Relaxed structures: Ibam SiSe2(110) on Cmc21 BaZnF4(010)

3 cells of SiSe2(110) on 4 of BaZnF4(010), with [1-1-3] along [20-1]; the film is strained by +1.5% and −4.0% in the plane and +0.5% along its normal. The learned potential PET-MAD placed the film on the substrate, for up to three pairs of terminations. DFT then relaxed up to 6 Å on each side of the interface, with the rest of the substrate held and the rest of the film rigid, and the same atoms of each slab alone.

The interface (24 Ba, 96 F, 48 Se, 24 Si and 24 Zn atoms), relaxed in r2SCAN+rVV10:
216
Lattice="8.4256 5.7647 0 -8.4256 5.7647 0 0 0 53.76" pbc="T T F"
F -6.321 4.337 6.533
F -2.109 4.337 6.533
F 2.104 4.337 6.533
F 6.317 4.337 6.533
F -2.107 1.526 6.961
F 2.106 1.526 6.961
F -2.106 7.291 6.961
F 2.106 7.291 6.961
Ba -4.216 2.943 7.473
Ba -0.003 2.943 7.473
Ba 4.21 2.943 7.473
Ba -0.003 8.707 7.473
Zn -6.32 5.641 7.972
Zn -2.107 5.641 7.972
Zn 2.106 5.641 7.972
Zn 6.319 5.641 7.972
F -4.212 5.594 8.227
F 0.001 5.594 8.227
F 4.214 5.594 8.227
F 0.001 11.359 8.227
F -2.105 3.821 9.057
F 2.108 3.821 9.057
F -2.105 9.586 9.057
F 2.108 9.586 9.057
F -6.318 6.627 9.72
F -2.105 6.627 9.72
F 2.107 6.627 9.72
F 6.32 6.627 9.72
F 0.001 2.649 10.461
F -4.212 8.413 10.461
F 0.001 8.413 10.461
F 4.214 8.413 10.461
Zn -2.106 2.677 10.656
Zn 2.106 2.677 10.656
Zn -2.106 8.441 10.656
Zn 2.106 8.441 10.656
Ba -4.213 5.754 11.436
Ba 0 5.754 11.436
Ba 4.213 5.754 11.436
Ba 0 11.519 11.436
F -2.106 4.236 11.826
F 2.106 4.236 11.826
F -2.106 10.001 11.826
F 2.106 10.001 11.826
F -2.106 1.475 12.23
F 2.106 1.475 12.23
F -2.106 7.24 12.23
F 2.106 7.24 12.23
F -4.213 4.358 13.657
F 0 4.358 13.657
F 4.213 4.358 13.657
F 0 10.122 13.657
F 0 1.354 14.062
F -4.213 7.119 14.062
F 0 7.119 14.062
F 4.213 7.119 14.062
Ba -2.106 2.872 14.451
Ba 2.106 2.872 14.451
Ba -2.106 8.636 14.451
Ba 2.106 8.636 14.451
Zn -4.213 5.557 15.244
Zn 0 5.557 15.244
Zn 4.213 5.557 15.244
Zn 0 11.321 15.244
F -6.319 5.519 15.416
F -2.106 5.519 15.416
F 2.106 5.519 15.416
F 6.319 5.519 15.416
F -4.213 3.696 16.125
F 0 3.696 16.125
F 4.213 3.696 16.125
F 0 9.46 16.125
F 0 0.813 16.925
F -4.213 6.578 16.925
F 0 6.578 16.925
F 4.213 6.578 16.925
F -2.106 2.636 17.634
F 2.106 2.636 17.634
F -2.106 8.401 17.634
F 2.106 8.401 17.634
Zn 0 2.674 17.807
Zn -4.213 8.439 17.807
Zn 0 8.439 17.807
Zn 4.213 8.439 17.807
Ba -6.319 5.754 18.6
Ba -2.106 5.754 18.6
Ba 2.106 5.754 18.6
Ba 6.319 5.754 18.6
F -4.213 4.236 18.989
F 0 4.236 18.989
F 4.213 4.236 18.989
F 0 10.001 18.989
F 0 1.475 19.393
F -4.213 7.24 19.393
F 0 7.24 19.393
F 4.213 7.24 19.393
F -6.319 4.358 20.82
F -2.106 4.358 20.82
F 2.106 4.358 20.82
F 6.319 4.358 20.82
F -6.319 7.119 21.225
F -2.106 7.119 21.225
F 2.106 7.119 21.225
F 6.319 7.119 21.225
Ba -0.003 2.865 21.629
Ba -4.213 8.627 21.644
Ba 0.003 8.629 21.629
Ba 4.212 8.639 21.633
Zn -6.323 5.563 22.411
Zn -2.103 5.562 22.412
Zn 2.087 5.556 22.389
Zn 6.337 5.556 22.388
F -0.019 5.522 22.584
F 4.212 5.527 22.621
F -4.213 5.56 22.646
F 0.018 11.286 22.585
F -2.085 3.713 23.272
F 2.083 9.479 23.273
F 2.099 3.756 23.359
F -2.1 9.521 23.36
F -6.34 6.746 24.012
F -2.086 6.748 24.013
F 2.023 6.652 24.008
F 6.398 6.651 24.006
F 4.212 8.34 24.631
F -0.033 2.726 24.915
F 0.03 8.495 24.92
F -4.214 8.571 24.914
Zn -2.161 2.719 25.002
Zn 2.159 8.484 25.004
Zn 2.05 2.772 25.101
Zn -2.055 8.537 25.102
Ba 4.211 5.73 25.526
Ba -4.215 5.967 25.624
Ba 0.004 0.069 25.677
Ba -0.008 5.839 25.683
F -6.213 4.431 25.908
F -2.213 4.433 25.903
F 2.057 4.389 26.162
F 6.362 4.388 26.165
F 2.223 7.226 26.486
F 6.201 7.224 26.483
F 2.065 1.495 26.582
F -2.071 7.262 26.584
Se -1.193 3.435 28.481
Se 1.144 9.203 28.472
Se 4.188 3.565 28.581
Se -4.237 5.581 29.37
Se 1.347 5.72 29.827
Se 7.027 5.721 29.825
Si -5.667 3.901 29.98
Si -2.809 3.9 29.985
Si -0.014 3.965 30.332
Si 2.783 4.024 30.308
Si 5.593 4.026 30.307
Se 4.187 7.93 30.32
Si -0.037 9.731 30.323
Se 1.422 2.294 30.871
Se -1.472 8.06 30.865
Se -1.62 4.379 31.879
Se 1.568 10.145 31.872
Se 4.188 4.508 32.023
Se -4.245 6.465 33.513
Se 1.372 6.465 33.513
Se 6.989 6.465 33.513
Se 1.37 2.766 34.793
Se -1.439 8.531 34.793
Se 4.179 8.531 34.793
Si -0.036 1.052 35.264
Si -5.648 6.818 35.262
Si -2.845 6.816 35.264
Si -0.031 6.818 35.262
Si 2.773 6.816 35.264
Si 5.586 6.818 35.262
Se -7.054 5.105 35.738
Se -1.437 5.105 35.738
Se 4.18 5.105 35.738
Se -1.438 1.396 37.015
Se -4.247 7.161 37.015
Se 1.37 7.161 37.015
Se -4.245 3.241 38.636
Se 1.372 3.241 38.636
Se -1.436 9.005 38.636
Se -7.056 5.306 39.917
Se -1.439 5.306 39.917
Se 4.179 5.306 39.917
Si -2.845 3.592 40.388
Si -0.031 3.593 40.386
Si 2.772 3.592 40.388
Si -2.84 9.358 40.386
Si -0.036 9.357 40.388
Si 2.777 9.358 40.386
Se -1.437 1.88 40.862
Se -4.245 7.645 40.862
Se 1.372 7.645 40.862
Se -4.247 3.936 42.139
Se 1.37 3.936 42.139
Se -1.438 9.701 42.139
Se -7.053 5.998 43.716
Se -1.435 5.998 43.716
Se 4.182 5.998 43.716
Se -1.437 2.339 45.047
Se -4.245 8.104 45.047
Se 1.372 8.104 45.047
Si -0.034 0.604 45.456
Si -5.651 6.37 45.459
Si -2.842 6.368 45.456
Si -0.034 6.37 45.459
Si 2.775 6.368 45.456
Si 5.583 6.37 45.459
Se -4.246 4.641 45.895
Se 1.371 4.641 45.895
Se -1.438 10.406 45.895
Se 1.369 0.961 47.2
Se -1.44 6.726 47.2
Se 4.177 6.726 47.2

The strained slab of Ibam SiSe2(110) alone (48 Se and 24 Si atoms), relaxed in r2SCAN+rVV10:
72
Lattice="8.4256 5.7647 0 -8.4256 5.7647 0 0 0 32" pbc="T T F"
Se -1.451 3.658 6.639
Se 4.166 3.659 6.638
Se 1.357 9.423 6.637
Se -4.261 5.759 7.921
Se 1.357 5.76 7.922
Se 6.975 5.76 7.921
Si -5.666 4.035 8.375
Si -2.855 4.035 8.376
Si -0.048 4.036 8.376
Si 2.763 4.036 8.376
Si 5.569 4.036 8.376
Si -0.045 9.8 8.376
Se 1.358 2.302 8.799
Se -1.451 8.067 8.798
Se 4.165 8.066 8.798
Se -1.452 4.421 10.119
Se 4.167 4.423 10.119
Se 1.359 10.187 10.119
Se -4.253 6.475 11.682
Se 1.364 6.475 11.682
Se 6.981 6.475 11.682
Se 1.362 2.776 12.962
Se -1.447 8.541 12.962
Se 4.17 8.541 12.962
Si -0.044 1.062 13.433
Si -5.657 6.828 13.431
Si -2.853 6.826 13.433
Si -0.04 6.828 13.431
Si 2.764 6.826 13.433
Si 5.578 6.828 13.431
Se -7.063 5.115 13.907
Se -1.445 5.115 13.907
Se 4.172 5.115 13.907
Se -1.447 1.406 15.185
Se -4.255 7.171 15.185
Se 1.362 7.171 15.185
Se -4.253 3.251 16.806
Se 1.364 3.251 16.806
Se -1.445 9.015 16.806
Se -7.064 5.316 18.086
Se -1.447 5.316 18.086
Se 4.17 5.316 18.086
Si -2.853 3.602 18.557
Si -0.04 3.603 18.555
Si 2.764 3.602 18.557
Si -2.848 9.368 18.555
Si -0.044 9.367 18.557
Si 2.769 9.368 18.555
Se -1.446 1.89 19.031
Se -4.254 7.655 19.031
Se 1.363 7.655 19.031
Se -4.255 3.946 20.308
Se 1.362 3.946 20.308
Se -1.447 9.711 20.308
Se -7.061 6.008 21.886
Se -1.444 6.008 21.886
Se 4.173 6.008 21.886
Se -1.445 2.349 23.216
Se -4.254 8.113 23.216
Se 1.363 8.113 23.216
Si -0.042 0.614 23.625
Si -5.66 6.38 23.628
Si -2.851 6.378 23.625
Si -0.042 6.38 23.628
Si 2.766 6.378 23.625
Si 5.575 6.38 23.628
Se -4.255 4.651 24.065
Se 1.362 4.651 24.065
Se -1.446 10.416 24.065
Se 1.36 0.971 25.369
Se -1.448 6.736 25.369
Se 4.169 6.736 25.369
